Al6Te2S (C2/m)

Al6Te2S was modelled from Sc6Te2S (C2/m; itself a constructed crystal) by replacing Sc by Al.

How was it computed?
Structure relaxed by PBEsol in the program VASP. Relaxed separately: the machine-learned potential PET-OMat-S.

Computing times, on virtual CPUs of a shared Intel Xeon server
Method | k-points | One run
PBEsol (VASP) | 10×10×4 | not given
mBEEF (VASP) | 10×10×4 | not given
r2SCAN (GPAW) | 10×10×4 | 6.2 min on 8 CPUs
PET-OMat-S | n/a | under 1 s on 1 CPU
One run is the wall time to compute the 9-atom cell from scratch, at fixed geometry with those k-points, plus any analysis of its bands, orbitals and charges, which differs between methods.

The cell's proportions changed by 27% as it relaxed. A machine-learned potential finds that this structure, once disturbed, distorts and gains at least 82 meV per atom. The formation energy's elemental references include the S8 molecule. The density of states is a broadened average over interpolated bands, and can be 20% or more from the value at the Fermi level itself.

Where are the atoms?
The crystal is monoclinic (C2/m). Its primitive cell in extended XYZ format, in Å:
9
Lattice="6.2494 -1.8583 -0.3156 6.2494 1.8583 -0.3156 -0.6329 0 8.0344" pbc="T T T"
S 0 0 0
Al 0.497 0 2.595
Al 11.369 0 4.808
Al 4.715 0 0.442
Al 7.15 0 6.961
Al 4.737 0 3.059
Al 7.129 0 4.345
Te 2.911 0 5.946
Te 8.955 0 1.457

What does the calculation predict?
Method | Formation energy (eV/atom) | Volume per atom (Å³) | Density of states at E_F (states/eV per atom)
PBEsol | −0.045 | 20.65 | 0.37
PET-OMat-S | −0.033 | 21.75 | n/a

It has no band gap in PBEsol, and the states at the Fermi level are mainly Al p and Al s.

What is known of its stability?
At 0 K, PET-OMat-S finds it unstable, with imaginary vibration at the zone centre (down to 68i cm⁻¹).